Ca2As3PN8 (P1)

This crystal was built from CaP2N4 (Cc; itself a constructed crystal) by replacing 75% of the P by As in an ordered pattern.

Method
r2SCAN: meta-GGA DFT (our DFT code), gave the structure
HSE06: hybrid DFT (our DFT code), at the r2SCAN geometry
PBEsol: plane-wave DFT (our DFT code), relaxed for itself

Computing times, on virtual CPUs of a shared AMD EPYC server
Method | k-points | One run
r2SCAN (our DFT code) | 5×5×6 | 3.1 min on 1 CPU
PBEsol (our DFT code) | 5×5×6 | 1.9 min on 1 CPU
r2SCAN+D4 (our DFT code) | 5×5×6 | 1.8 min on 1 CPU
HSE06 (our DFT code) | 3×3×4 | 97 s on 1 CPU
DD-RSH-CAM (our DFT code) | 3×3×4 | 2.1 min on 1 CPU
One run is the wall time to compute the 14-atom cell from scratch, at fixed geometry with those k-points, plus any analysis of its bands, orbitals and charges, which differs between methods. One run of DD-RSH-CAM (our DFT code) leaves out the run for its permittivity.

The formation energy's elemental references include orthorhombic P.

Structure
The crystal is triclinic (P1). Its primitive cell in fractional coordinates:
a, b, c = 6.98, 7.02, 5.546 Å; α, β, γ = 109.71°, 111.08°, 115.49°
N 0.7875 0.2503 0.617
N 0.2482 0.7888 0.1139
N 0.6939 0.6701 0.0507
N 0.6828 0.6871 0.5254
N 0.2221 0.328 0.9058
N 0.2991 0.1946 0.3789
N 0.2255 0.564 0.5498
N 0.5607 0.2446 0.0615
P 0.5378 0.4849 0.1385
As 0.4859 0.5329 0.6358
As 0.1203 0.4955 0.7865
As 0.4873 0.1185 0.2801
Ca 0.8926 0.1346 0.9814
Ca 0.1376 0.8874 0.4932

Properties
Property | Method and value
Band gap (eV) | r2SCAN gives 2.99, HSE06 gives 3.94, PBEsol gives 2.47
Formation energy (eV/atom) | r2SCAN gives −0.331, PBEsol gives −0.292
Volume per atom (Å³) | r2SCAN gives 13.27, PBEsol gives 13.22
Mean static permittivity | r2SCAN gives 11.1, PBEsol gives 11.7

In r2SCAN the gap is indirect; the valence edge is mainly N p. BEEF-vdW in the program VASP disagrees on the formation energy, giving −0.153 eV/atom.

Stability
At 0 K, r2SCAN finds no imaginary vibration at the zone centre. Its r2SCAN energy of mixing from CaP2N4 and CaAs2N4 in the Cc structure is +11 meV/atom.